Relaxed point defects in Sr3Ba3Sb2N2 (R-3m)

Each is one defect in a periodic cell, named by the atoms that it adds and removes. Nearby atoms may have rearranged, and its site needn't be the most stable one. Unless it was free, the lattice is the bulk crystal's, which may come from another functional.

N in place of one Ba atom (Ba14N11Sb10Sr15, charge -3), loosely relaxed in r2SCAN:
50
Lattice="-7.5582 -4.3637 6.1996 0 13.0911 0 -11.3372 -2.1819 -6.1996" pbc="T T T"
Sb -11.246 10.703 -6.006
N -11.344 6.559 -4.843
Ba -7.653 2.127 -3.26
Ba -13.345 5.316 -3.343
Ba -13.213 -1.159 -3.165
Sb -7.553 8.701 -3.175
Ba -9.333 -1.22 -3.075
Sb -11.395 2.092 -3.098
Sb -15.058 8.575 -3.122
Ba -11.397 8.606 -3.06
Ba -9.507 5.367 -3.039
Ba -5.717 5.581 -3.011
N -15.162 4.292 -1.481
N -11.389 -2.249 -1.41
N -7.646 4.306 -1.42
N -3.88 10.816 -1.364
Sr -17.18 -3.559 -0.169
Sb -7.604 -0.047 -0.157
Sr -3.65 -0.034 -0.171
Sr -18.65 0.161 -0.152
Sr -1.758 9.94 -0.207
Sr -13.354 -3.295 -0.067
Sr -13.158 3.23 -0.074
Sr -5.704 3.155 -0.067
Sb -11.411 6.419 -0.133
Sr -15.035 6.487 -0.081
Sr -11.427 -0.115 0.047
Sb -15.104 -0.023 -0.02
Sr -9.426 3.019 -0.047
Sb -3.848 6.434 -0.029
Sr -9.502 9.654 0.011
Sr -5.693 9.769 0.031
Sr -1.913 3.449 0.076
Sr -16.88 3.33 0.167
Sr -7.811 6.384 0.236
N -7.532 8.62 1.221
N -15.21 -4.422 1.291
N -3.767 2.068 1.318
N -11.372 2.125 1.38
Ba -5.822 0.566 2.904
Sb -11.631 -2.144 2.994
Sb -7.515 4.152 3.012
Ba -11.093 4.442 3.027
Ba -12.926 7.591 3.006
Ba -9.416 0.851 3.104
Ba -5.858 7.491 3.125
Ba -3.942 4.147 3.158
Ba -8.326 -3.118 3.333
N -7.774 -0.933 4.361
N -7.52 0.293 4.988

N in place of one Ba atom (Ba14N11Sb10Sr15, charge -5), relaxed in r2SCAN:
50
Lattice="-7.5582 -4.3637 6.1996 0 13.0911 0 -11.3372 -2.1819 -6.1996" pbc="T T T"
Sb -11.242 10.607 -5.718
N -11.339 6.557 -4.782
Ba -7.756 2.239 -3.457
Sb -14.975 -4.164 -3.1
Ba -13.214 -0.958 -3.119
Ba -9.494 -1.015 -3.094
Sb -11.415 2.269 -3.114
Ba -9.372 5.446 -3.137
Sb -7.501 8.742 -3.118
Ba -13.411 5.678 -3.045
Ba -11.21 8.613 -2.979
N -11.338 -2.114 -1.359
N -15.067 4.411 -1.399
N -7.577 4.355 -1.408
N -3.806 11.003 -1.346
Sr -17.379 -3.775 -0.574
Sb -7.46 0.149 -0.404
Sr -1.771 2.828 -0.299
Sr -5.618 3.138 -0.266
Sr -17.076 3.251 -0.153
Sr -5.802 9.741 -0.227
Sr -13.377 -3.241 -0.142
Sr -13.187 3.273 -0.09
Sb -14.953 0.222 -0.023
Sb -11.324 6.531 -0.013
Sb -3.861 6.782 0.025
Sr -9.528 9.72 0.017
Sr -1.889 9.987 0.029
Sr -11.36 0.008 0.102
Sr -9.299 3.075 0.059
Sr -0.427 6.488 0.094
Sr -15.191 6.372 0.199
Sr -7.571 6.434 0.192
Sr -4.101 -0.144 0.257
N -7.61 8.695 1.164
N -15.088 -4.414 1.346
N -3.735 2.195 1.262
N -11.388 2.301 1.315
Ba -8.375 -0.87 2.782
Ba -3.849 4.667 2.829
Sb -11.656 -2.142 2.92
Ba -13.1 7.669 2.962
Ba -10.983 4.366 3.05
Sb -7.472 4.608 3.12
Ba -12.935 1.233 3.193
Ba -6.044 8.541 3.251
Ba -5.696 1.513 3.429
Ba -9.301 8.311 3.438
N -7.798 -2.792 4.22
N -7.389 0.298 4.853

N in place of one Ba atom (Ba14N11Sb10Sr15, charge -2, atomic moments summing to 0.6 μB), loosely relaxed in r2SCAN:
50
Lattice="-7.5582 -4.3637 6.1996 0 13.0911 0 -11.3372 -2.1819 -6.1996" pbc="T T T"
Sb -11.272 10.745 -6.019
N -11.345 6.559 -4.867
Ba -7.652 2.139 -3.26
Ba -13.354 5.342 -3.343
Sb -7.564 8.722 -3.169
Ba -9.335 -1.185 -3.092
Ba -13.179 -1.147 -3.135
Sb -11.407 2.101 -3.146
Sb -15.089 8.59 -3.114
Ba -11.423 8.614 -3.07
Ba -9.528 5.368 -3.015
Ba -5.75 5.594 -3.003
N -15.167 4.28 -1.485
N -11.4 -2.249 -1.417
N -7.658 4.306 -1.422
N -3.872 10.806 -1.361
Sr -17.093 -3.571 -0.201
Sr -3.609 -0.059 -0.193
Sr -1.732 9.936 -0.244
Sb -7.629 -0.078 -0.108
Sr -18.657 0.175 -0.117
Sr -9.437 3.002 -0.053
Sr -13.149 3.219 -0.077
Sr -5.739 3.16 -0.08
Sb -11.417 6.427 -0.134
Sr -15.011 6.48 -0.065
Sr -9.435 9.659 -0.081
Sr -13.298 -3.324 -0.035
Sb -15.115 -0.031 -0.024
Sb -3.832 6.421 -0.028
Sr -11.421 -0.14 0.078
Sr -2.033 3.376 0.079
Sr -5.649 9.739 0.051
Sr -16.869 3.342 0.198
Sr -7.834 6.369 0.266
N -7.535 8.614 1.22
N -15.2 -4.429 1.295
N -3.822 2.041 1.337
N -11.36 2.107 1.389
Ba -5.7 0.688 2.824
Sb -7.515 4.124 3.025
Ba -11.112 4.465 3.011
Ba -12.939 7.594 3.027
Sb -11.636 -2.135 3.053
Ba -9.489 0.885 3.105
Ba -3.934 4.186 3.189
Ba -5.852 7.48 3.154
Ba -8.326 -3.145 3.258
N -7.759 -0.908 4.359
N -7.519 0.249 4.982

N in place of one Sr atom (Ba15N11Sb10Sr14, charge +1), relaxed in r2SCAN:
50
Lattice="-7.5582 -4.3637 6.1996 0 13.0911 0 -11.3372 -2.1819 -6.1996" pbc="T T T"
N -11.356 6.54 -4.788
Ba -11.118 8.784 -3.343
Ba -13.272 -0.997 -3.214
Ba -14.896 2.315 -3.237
Sb -11.23 2.153 -3.109
Ba -9.421 5.479 -3.101
Ba -5.595 11.777 -3.054
Ba -7.477 2.235 -2.972
Ba -5.628 5.485 -3.037
Ba -9.48 -1.148 -2.942
Sb -7.48 8.647 -2.901
Ba -13.214 5.702 -2.829
N -11.254 -2.159 -1.468
N -15.096 4.144 -1.465
N -7.562 4.19 -1.457
N -3.882 10.896 -1.477
Sr -2.131 3.177 -0.27
Sr -13.004 -3.288 -0.216
Sr -16.94 2.918 -0.167
Sb -7.557 0.003 -0.061
Sr -9.625 3.297 -0.116
N -15.547 7.398 -0.11
Sr -17.339 -3.218 0.041
Sr -3.918 -0.035 0.003
Sr -11.514 0.104 -0.037
Sb -0.225 0.108 0.034
Sb -3.742 6.535 -0.014
Sb -11.17 6.58 0.04
Sr -9.36 9.721 0.001
Sr -1.87 9.858 0.03
Sb -15.114 -0.192 0.065
Sr -0.262 6.474 0.121
Sr -5.565 9.597 0.06
Sr -5.837 3.191 0.178
Sr -7.434 6.518 0.19
Sr -13.388 3.667 0.284
N -15.061 -5.095 0.739
N -3.837 2.148 1.355
N -11.378 2.205 1.394
N -7.541 8.735 1.452
Sb -11.378 -2.24 2.941
Ba -7.469 -2.132 2.933
Ba -9.386 1.05 2.93
Sb -3.689 -2.032 2.957
Sb -7.503 4.346 3.146
Ba -9.328 7.66 3.148
Ba -11.132 4.285 3.17
Ba -5.606 1.168 3.277
Ba -5.44 8.013 3.789
N -7.609 -0.029 4.828

N in place of one Sr atom (Ba15N11Sb10Sr14, charge -1, atomic moments summing to 1.2 μB), loosely relaxed in r2SCAN:
50
Lattice="-7.5582 -4.3637 6.1996 0 13.0911 0 -11.3372 -2.1819 -6.1996" pbc="T T T"
N -11.413 6.468 -4.847
Ba -11.293 8.723 -3.28
Ba -13.298 -0.944 -3.179
Ba -13.277 5.474 -3.187
Ba -9.446 -1.263 -3.108
Sb -11.328 2.173 -3.129
Ba -9.46 5.451 -3.081
Sb -7.561 8.589 -3.074
Ba -7.462 2.236 -2.953
N -11.348 -2.212 -1.522
N -3.859 10.833 -1.505
N -15.1 4.047 -1.428
N -7.58 4.342 -1.39
Ba -16.054 6.317 -1.169
Sr -13.194 -3.372 -0.241
Sr -16.964 2.92 -0.16
Sr -2.051 3.163 -0.215
Sb -3.737 6.495 -0.173
Sb -7.569 -0.056 -0.087
Sr -11.412 -0.021 -0.096
Sr -3.882 -0.048 -0.112
Sr -9.533 3.292 -0.05
Sb -11.255 6.495 -0.077
Sr -0.214 6.488 -0.08
Sr -1.892 9.869 -0.059
Sb -15.161 -0.13 0.004
Sr -5.776 3.17 0.048
Sr -13.271 3.385 0.026
Sr -9.461 9.704 -0.038
Sr -17.233 -3.143 0.115
Sb -0.323 0.046 0.062
Sr -7.402 6.499 0.097
Sr -5.577 9.606 0.076
N -15.323 -5.001 0.658
N -3.847 2.149 1.326
N -7.661 8.755 1.311
N -11.348 2.099 1.359
N -15.076 -4.104 1.531
Sb -3.669 -2.041 2.827
Ba -3.949 4.604 2.834
Ba -9.416 0.896 2.901
Sb -11.354 -2.283 2.992
Ba -7.381 -2.331 3.019
Ba -13.145 7.344 2.957
Ba -5.625 1.032 3.121
Ba -13.229 1.09 3.056
Sb -7.601 4.194 3.063
Ba -11.236 4.259 3.093
Ba -9.142 7.535 3.108
N -7.586 -0.069 4.776

N in place of one Sr atom (Ba15N11Sb10Sr14, charge -3), loosely relaxed in r2SCAN:
50
Lattice="-7.5582 -4.3637 6.1996 0 13.0911 0 -11.3372 -2.1819 -6.1996" pbc="T T T"
Sr -11.474 4.203 -6.01
N -11.245 6.523 -4.886
Ba -9.318 -1.423 -3.561
Sb -11.323 1.968 -3.191
Ba -11.543 8.583 -3.166
Ba -13.267 -1.134 -3.1
Ba -9.783 5.342 -3.044
Sb -7.566 8.549 -3.038
Ba -7.8 2.172 -2.94
N -11.303 -2.29 -1.458
N -15.122 4.06 -1.464
N -3.783 10.814 -1.503
N -7.484 4.361 -1.359
Ba -14.268 6.451 -1.026
Sr -16.81 -3.41 -0.207
Sr -11.036 -0.021 -0.211
Sr -13.125 3.053 -0.249
Sb -3.824 6.521 -0.189
Sb -15.11 -0.074 -0.052
Sr -3.865 -0.074 -0.072
Sr -1.742 3.005 -0.065
Sr -5.523 3.298 -0.126
Sr -7.473 6.534 -0.084
Sr -9.432 9.66 -0.135
Sr -5.704 9.826 -0.109
Sb -7.538 -0.037 -0.044
Sr -16.952 3.188 -0.049
Sb -11.003 6.487 0.096
Sr -1.977 9.599 0.077
Sr -13.151 -3.085 0.179
Sr -9.281 3.342 0.177
N -14.872 -4.963 0.702
N -11.269 2.089 1.311
N -3.739 2.122 1.323
N -7.465 8.702 1.407
N -15.131 -3.992 1.648
Sb -3.916 -2.045 2.779
Ba -3.534 4.623 2.81
Ba -13.266 7.521 2.844
Ba -7.553 -2.131 2.935
Ba -13.357 0.974 2.896
Ba -11.44 4.32 3.035
Ba -5.572 7.66 3.026
Sb -11.299 -2.231 3.062
Ba -9.506 1.035 3.144
Ba -5.673 1.28 3.113
Sb -7.535 4.357 3.053
Ba -9.378 7.545 3.142
N -7.521 -0.041 4.786
Sb -7.682 8.63 6.11

N in place of one Sr atom (Ba15N11Sb10Sr14, charge -2, atomic moments summing to 0.6 μB), loosely relaxed in r2SCAN:
50
Lattice="-7.5582 -4.3637 6.1996 0 13.0911 0 -11.3372 -2.1819 -6.1996" pbc="T T T"
Sr -11.5 4.205 -6.006
N -11.258 6.525 -4.895
Ba -9.432 -1.424 -3.405
Sb -11.315 1.963 -3.19
Ba -11.562 8.532 -3.164
Ba -13.301 -1.131 -3.109
Ba -9.77 5.346 -3.066
Sb -7.557 8.586 -3.073
Ba -7.774 2.19 -2.906
N -11.258 -2.266 -1.479
N -15.111 4.048 -1.459
N -3.804 10.843 -1.521
N -7.494 4.343 -1.382
Ba -14.264 6.386 -1.058
Sr -16.918 -3.428 -0.191
Sr -11.035 0.003 -0.193
Sr -13.152 3.017 -0.224
Sb -3.827 6.517 -0.192
Sb -7.537 -0.051 -0.065
Sr -3.857 -0.066 -0.057
Sr -1.786 3.01 -0.089
Sr -16.976 3.208 -0.062
Sr -5.549 3.292 -0.086
Sr -7.474 6.538 -0.108
Sr -9.406 9.656 -0.127
Sr -5.702 9.834 -0.119
Sb -15.089 -0.118 -0.03
Sr -13.057 -3.069 0.139
Sb -11.002 6.516 0.076
Sr -1.985 9.594 0.069
Sr -9.317 3.382 0.179
N -14.887 -4.96 0.701
N -11.26 2.096 1.316
N -3.733 2.127 1.326
N -7.461 8.696 1.397
N -15.123 -4.022 1.601
Sb -3.907 -2.036 2.805
Ba -3.525 4.614 2.804
Ba -7.561 -2.133 2.926
Ba -13.339 0.984 2.916
Ba -13.168 7.543 2.874
Ba -11.443 4.316 3.027
Sb -7.531 4.353 3.043
Ba -5.557 7.666 2.981
Sb -11.298 -2.23 3.05
Ba -9.5 1.04 3.132
Ba -5.676 1.273 3.151
Ba -9.331 7.538 3.154
N -7.517 -0.043 4.781
Sb -7.647 8.642 6.125

Sb in place of one Ba atom (Ba14N10Sb11Sr15, charge +1), relaxed in r2SCAN:
50
Lattice="-7.5582 -4.3637 6.1996 0 13.0911 0 -11.3372 -2.1819 -6.1996" pbc="T T T"
N -11.319 6.484 -4.906
Ba -9.388 -1.272 -3.203
Sb -11.366 2.145 -3.195
Ba -13.23 5.291 -3.206
Ba -9.419 5.438 -3.213
Sb -7.556 8.685 -3.24
Ba -13.229 -1.127 -3.112
Sb -14.955 8.723 -3.071
Ba -7.73 2.125 -3.017
Ba -11.277 8.59 -2.784
N -7.547 4.328 -1.473
N -11.268 -2.214 -1.396
N -15.122 4.347 -1.439
N -3.82 10.9 -1.365
Sr -11.247 0.17 -0.273
Sr -7.389 6.709 -0.269
Sr -3.621 0.127 -0.198
Sb -7.551 0.068 -0.108
Sr -14.907 6.587 -0.096
Sr -16.901 -3.318 -0.013
Sb -15.159 -0.106 -0.046
Sr -13.276 3.298 0.039
Sr -5.769 3.299 0.047
Sr -17.074 3.471 0.032
Sb -11.365 6.445 0.022
Sb -3.75 6.469 -0.013
Sr -13.171 -3.15 0.094
Sr -9.48 3.517 0.072
Sr -1.932 9.865 0.071
Sr -2.046 3.478 0.233
Sr -9.31 -2.995 0.263
Sr -5.702 10.161 0.278
N -7.531 8.587 1.251
N -15.095 -4.383 1.365
N -11.298 2.109 1.361
N -3.825 2.098 1.425
Ba -5.646 0.815 2.877
Ba -9.434 1.079 2.891
Ba -9.341 7.521 2.916
Ba -13.171 0.916 2.977
Sb -7.611 4.282 3.106
Ba -13.185 7.594 3.092
Ba -5.704 7.921 3.079
Sb -11.19 -2.211 3.182
Ba -11.453 4.313 3.307
Ba -4.031 4.326 3.251
Sb -7.912 -2.123 3.813
N -7.667 -0.368 4.746
Sb -7.616 -4.281 6.123
Sr -7.507 2.315 6.065

Sb in place of one Ba atom (Ba14N10Sb11Sr15, charge -1, atomic moments summing to 0.9 μB), loosely relaxed in r2SCAN:
50
Lattice="-7.5582 -4.3637 6.1996 0 13.0911 0 -11.3372 -2.1819 -6.1996" pbc="T T T"
Sb -11.284 10.752 -5.985
N -11.302 6.407 -4.883
Ba -9.375 5.485 -3.253
Ba -13.169 -1.057 -3.206
Sb -11.369 2.14 -3.184
Ba -7.649 2.217 -3.214
Ba -13.215 5.377 -3.122
Sb -7.457 8.704 -3.142
Sb -14.835 8.758 -3.114
Ba -9.369 -1.173 -3.014
Ba -5.596 5.482 -2.973
Ba -11.168 8.682 -2.857
N -7.578 4.324 -1.466
N -15.112 4.334 -1.412
N -3.732 10.906 -1.42
N -11.225 -2.219 -1.308
Sb -7.491 0.076 -0.159
Sr -13.246 -3.296 -0.055
Sb -15.147 -0.055 -0.089
Sr -11.553 0.052 -0.116
Sr -17.144 3.331 -0.126
Sr -9.578 3.333 -0.131
Sr -2.081 3.309 -0.07
Sr -17.027 -3.531 -0.023
Sr -3.753 -0.006 -0.041
Sr -13.333 3.216 0.015
Sr -5.826 3.191 -0.02
Sb -11.327 6.464 0.015
Sr -7.623 6.548 0.039
Sb -3.739 6.532 -0.028
Sr -5.749 9.943 0.034
Sr -15.002 6.444 0.062
Sr -1.905 9.817 0.104
Sr -9.367 -2.941 0.436
N -11.322 2.097 1.34
N -7.52 8.618 1.304
N -15.101 -4.422 1.351
N -3.783 2.108 1.395
Ba -9.402 1.023 2.797
Ba -5.594 0.891 2.988
Ba -3.967 4.444 3.047
Ba -13.129 7.664 3.036
Sb -11.53 -2.158 3.133
Sb -7.585 4.303 3.064
Ba -11.246 4.398 3.136
Ba -5.725 8.155 3.174
Ba -9.291 7.867 3.262
Sb -7.637 -1.853 3.54
N -7.604 -0.171 4.786
Sr -7.55 2.172 6.098

Sb in place of one Ba atom (Ba14N10Sb11Sr15, charge -3), relaxed in r2SCAN:
50
Lattice="-7.5582 -4.3637 6.1996 0 13.0911 0 -11.3372 -2.1819 -6.1996" pbc="T T T"
Sb -11.347 10.716 -5.91
N -11.306 6.543 -4.754
Ba -7.805 2.246 -3.377
Ba -13.275 -1.103 -3.154
Ba -13.234 5.383 -3.153
Ba -9.489 -1.051 -3.129
Ba -5.669 -1.073 -3.08
Sb -11.446 2.198 -3.069
Ba -9.436 5.463 -3.066
Sb -14.741 8.71 -3.067
Sb -7.473 8.75 -3.074
Ba -5.613 5.51 -3.003
Ba -11.168 8.687 -2.878
N -7.609 4.494 -1.354
N -3.804 10.97 -1.378
N -11.323 -2.127 -1.321
N -15.108 4.424 -1.345
Sr -17.167 -3.761 -0.472
Sb -7.6 0.237 -0.329
Sr -1.859 3.097 -0.226
Sb -15.132 0.095 -0.058
Sr -11.532 0.149 -0.138
Sr -5.764 3.235 -0.08
Sr -13.292 -3.214 -0.023
Sr -3.849 0.045 -0.037
Sr -17.017 3.267 -0.006
Sr -13.219 3.279 0.026
Sb -3.812 6.584 0.032
Sr -9.415 3.296 0.071
Sr -14.914 6.462 0.118
Sb -11.302 6.541 0.096
Sr -7.587 6.631 0.082
Sr -1.826 9.915 0.147
Sr -5.652 9.981 0.159
Sr -9.478 -2.918 0.282
N -15.239 -4.347 1.279
N -3.769 2.173 1.342
N -11.328 2.156 1.413
N -7.56 8.784 1.38
Sb -7.545 -2.508 2.798
Ba -9.348 0.535 2.864
Ba -5.814 0.632 2.932
Ba -3.912 4.322 3.016
Sb -11.749 -2.19 3.115
Sb -7.55 4.411 3.11
Ba -11.171 4.324 3.22
Ba -9.394 7.883 3.293
Ba -5.678 7.892 3.316
N -7.571 0.099 4.855
Sr -7.532 2.176 6.125

Sb in place of one Ba atom (Ba14N10Sb11Sr15, charge -2, atomic moments summing to 0.5 μB), relaxed in r2SCAN:
50
Lattice="-7.5582 -4.3637 6.1996 0 13.0911 0 -11.3372 -2.1819 -6.1996" pbc="T T T"
Sb -11.262 10.657 -5.88
N -11.3 6.384 -4.874
Ba -7.69 2.216 -3.292
Ba -9.371 5.488 -3.25
Ba -13.173 -1.064 -3.229
Sb -11.389 2.153 -3.171
Ba -13.229 5.408 -3.13
Sb -7.424 8.699 -3.128
Sb -14.819 8.764 -3.113
Ba -9.364 -1.171 -2.993
Ba -5.589 5.5 -2.972
Ba -11.09 8.68 -2.794
N -7.586 4.343 -1.462
N -15.108 4.334 -1.408
N -3.722 10.917 -1.422
N -11.201 -2.217 -1.266
Sb -7.464 0.15 -0.259
Sr -9.566 3.284 -0.158
Sr -17.113 -3.661 -0.117
Sr -13.267 -3.29 -0.056
Sb -15.148 -0.024 -0.115
Sr -11.595 0.058 -0.121
Sr -5.827 3.185 -0.057
Sr -17.127 3.307 -0.126
Sr -2.085 3.302 -0.12
Sr -3.828 -0.009 -0.034
Sr -13.317 3.231 0.03
Sb -11.334 6.409 0.031
Sb -3.738 6.547 -0.017
Sr -5.746 9.877 -0.022
Sr -15.005 6.395 0.113
Sr -7.669 6.55 0.057
Sr -1.88 9.851 0.137
Sr -9.328 -2.822 0.533
N -15.105 -4.429 1.332
N -11.332 2.096 1.332
N -7.529 8.633 1.31
N -3.768 2.105 1.398
Ba -9.352 0.945 2.766
Ba -5.623 0.907 2.994
Ba -3.959 4.465 3.021
Ba -13.126 7.662 3.02
Sb -7.565 4.306 3.059
Ba -11.189 4.386 3.127
Sb -11.589 -2.164 3.156
Ba -5.759 8.233 3.217
Ba -9.267 7.926 3.329
Sb -7.623 -1.814 3.448
N -7.606 -0.128 4.805
Sr -7.564 2.124 6.113

Sb in place of one Sr atom (Ba15N10Sb11Sr14, charge +1), loosely relaxed in r2SCAN:
50
Lattice="-7.5582 -4.3637 6.1996 0 13.0911 0 -11.3372 -2.1819 -6.1996" pbc="T T T"
Sr -11.126 4.189 -6.027
N -11.376 6.544 -4.785
Ba -11.441 8.831 -3.282
Ba -9.472 -1.134 -3.156
Ba -7.684 2.338 -3.157
Sb -11.37 2.188 -3.086
Ba -13.251 5.565 -3.122
Ba -13.259 -1.002 -2.964
Ba -9.455 5.565 -3.002
Ba -5.652 5.556 -3.042
Ba -5.702 -0.945 -2.893
Sb -7.706 8.66 -2.846
N -7.557 4.228 -1.521
N -3.888 10.961 -1.485
N -11.333 -2.204 -1.439
N -15.098 4.839 -0.93
Sr -16.976 -3.794 -0.347
Sr -13.129 3.046 -0.187
Sr -1.882 9.663 -0.18
Sr -13.171 -3.527 -0.108
Sr -5.642 3.168 -0.118
Sb -11.073 6.687 -0.106
Sr -9.42 9.667 -0.116
Sb -0.231 0.027 -0.003
Sb -15.119 0.091 0.001
Sb -7.625 0.102 -0.047
Sr -1.812 3.196 0.007
Sr -9.408 3.255 0.032
Sb -3.815 6.616 0.023
Sr -11.265 -0.114 0.133
Sr -3.714 -0.044 0.092
Sr -17.02 3.328 0.054
Sr -5.6 9.752 0.053
Sr -7.44 6.521 0.164
Sb -14.446 6.086 0.563
N -15.112 -5.086 0.909
N -11.373 2.229 1.382
N -3.81 2.34 1.449
N -7.503 8.747 1.485
Ba -7.838 -1.991 2.83
Ba -11.643 4.599 2.806
Sb -3.793 -2.033 2.901
Ba -3.875 4.408 2.884
Sb -11.453 -2.162 3.059
Ba -5.678 1.094 3.143
Sb -7.534 4.439 3.103
Ba -9.416 7.661 3.121
Ba -9.492 1.351 3.298
Ba -5.645 7.982 3.389
N -7.535 -0.036 4.783

Sb in place of one Sr atom (Ba15N10Sb11Sr14, charge +3), relaxed in r2SCAN:
50
Lattice="-7.5582 -4.3637 6.1996 0 13.0911 0 -11.3372 -2.1819 -6.1996" pbc="T T T"
Sr -11.141 4.196 -6.029
N -11.335 6.555 -4.759
Ba -11.534 8.893 -3.361
Ba -13.266 5.554 -3.164
Sb -7.54 8.85 -3.19
Ba -9.503 -1.074 -3.103
Sb -11.352 2.227 -3.092
Ba -7.681 2.393 -3.147
Ba -5.666 5.548 -3.092
Ba -13.282 -0.934 -2.958
Ba -5.669 -0.925 -2.865
Ba -9.504 5.67 -2.915
N -11.308 -2.24 -1.456
N -7.578 4.308 -1.48
N -3.857 10.96 -1.477
N -15.084 4.867 -0.967
Sr -17.001 -3.708 -0.309
Sr -5.621 3.093 -0.167
Sr -1.878 9.688 -0.151
Sr -13.187 -3.465 -0.127
Sr -13.095 3.048 -0.146
Sr -9.431 9.665 -0.133
Sb -15.123 0.08 0.013
Sb -7.623 0.073 -0.039
Sb -0.214 0.062 -0.028
Sr -17.025 3.249 0.035
Sr -9.405 3.157 0.018
Sr -1.815 3.204 -0.006
Sb -11.489 6.544 0.017
Sb -3.789 6.616 0.016
Sr -5.606 9.769 0.042
Sr -3.703 -0.058 0.128
Sr -11.263 -0.139 0.155
Sr -7.289 6.364 0.288
Sb -14.59 6.164 0.46
N -15.09 -5.066 0.946
N -11.353 2.175 1.377
N -3.799 2.341 1.448
N -7.529 8.66 1.374
Sb -3.813 -2.055 2.932
Ba -7.785 -2.009 2.86
Ba -3.872 4.41 2.865
Sb -11.427 -2.155 3.041
Ba -11.408 4.475 2.984
Ba -5.693 1.126 3.145
Ba -9.455 7.715 3.144
Sb -7.537 4.425 3.159
Ba -9.471 1.263 3.275
Ba -5.673 7.963 3.379
N -7.509 -0.075 4.775

Sb in place of one Sr atom (Ba15N10Sb11Sr14, charge -1), loosely relaxed in r2SCAN:
50
Lattice="-7.5582 -4.3637 6.1996 0 13.0911 0 -11.3372 -2.1819 -6.1996" pbc="T T T"
N -11.348 6.598 -4.767
Ba -10.931 8.868 -3.395
Ba -13.207 -1.108 -3.28
Ba -14.795 2.236 -3.226
Ba -7.337 2.164 -3.176
Sb -11.226 2.155 -3.124
Ba -9.443 5.396 -3.089
Ba -5.635 5.485 -2.961
Ba -9.394 -1.049 -2.819
Ba -13.293 5.815 -2.668
Sb -7.435 8.496 -2.741
N -15.083 4.076 -1.542
N -3.834 10.88 -1.519
N -11.36 -2.218 -1.438
N -7.555 4.245 -1.426
Sr -13.303 -3.533 -0.346
Sr -16.994 3.041 -0.223
Sr -9.591 3.162 -0.188
Sr -2.03 3.194 -0.229
Sr -4.055 -0.022 -0.103
Sr -5.651 9.652 -0.052
Sb -18.802 -6.388 -0.017
Sb -15.123 -0.014 0.023
Sr -11.623 -0.04 0.002
Sb -7.53 0.015 -0.02
Sb -3.748 6.568 0.03
Sr -17.175 -3.108 0.109
Sr -5.787 3.261 0.14
Sb -11.158 6.534 0.066
Sr -0.233 6.534 0.126
Sr -9.514 9.718 0.093
Sr -1.944 9.828 0.094
Sr -7.539 6.469 0.167
Sr -13.403 3.536 0.261
Sb -15.666 6.966 0.289
N -15.231 -4.299 1.264
N -3.774 2.114 1.278
N -11.391 2.167 1.367
N -7.545 8.722 1.478
Sb -3.695 -1.961 2.743
Ba -9.408 1.033 2.942
Ba -13.286 7.287 2.922
Sb -11.305 -2.217 3.045
Ba -7.343 -2.124 2.991
Ba -11.069 4.28 3.135
Sb -7.483 4.383 3.125
Ba -9.377 7.711 3.21
Ba -5.601 1.246 3.27
Ba -5.469 7.821 3.349
N -7.592 0.053 4.749

Sb in place of one Sr atom (Ba15N10Sb11Sr14, charge -3), relaxed in r2SCAN:
50
Lattice="-7.5582 -4.3637 6.1996 0 13.0911 0 -11.3372 -2.1819 -6.1996" pbc="T T T"
Sr -11.386 4.293 -6.013
N -11.35 6.6 -4.758
Ba -9.356 -1.323 -3.354
Ba -7.564 2.121 -3.188
Ba -11.163 8.785 -3.209
Ba -13.279 -1.101 -3.15
Sb -11.321 2.156 -3.11
Ba -15.003 2.299 -3.1
Ba -9.424 5.434 -3.042
Sb -7.484 8.499 -2.751
Ba -13.322 5.812 -2.75
N -3.848 10.854 -1.492
N -11.396 -2.255 -1.432
N -15.101 4.252 -1.435
N -7.539 4.347 -1.373
Sr -17.003 -3.64 -0.224
Sr -13.268 -3.545 -0.181
Sr -11.401 0.016 -0.131
Sb -7.649 0.019 -0.087
Sr -3.967 0.039 -0.12
Sr -9.495 3.269 -0.058
Sb -15.135 0.047 0.001
Sb -0.43 0.034 -0.027
Sr -1.91 3.208 -0.02
Sr -17.011 3.314 -0.013
Sr -5.704 3.265 0.02
Sb -15.16 6.541 0.037
Sb -10.943 6.532 0.021
Sr -9.468 9.74 -0.039
Sr -5.69 9.801 -0.013
Sr -7.414 6.506 0.141
Sb -3.718 6.539 0.066
Sr -1.941 9.885 0.086
Sr -13.307 3.637 0.26
N -15.151 -4.252 1.423
N -11.354 2.203 1.415
N -3.839 2.203 1.377
N -7.53 8.785 1.501
Sb -3.852 -1.944 2.782
Ba -13.257 7.304 2.759
Ba -7.699 -2.046 2.895
Sb -11.385 -2.191 3.029
Ba -13.26 1.027 3.042
Ba -9.453 1.093 3.089
Ba -9.455 7.653 3.127
Ba -5.644 1.206 3.223
Sb -7.506 4.391 3.18
Ba -11.157 4.256 3.277
Ba -5.643 7.974 3.447
N -7.577 -0.014 4.789
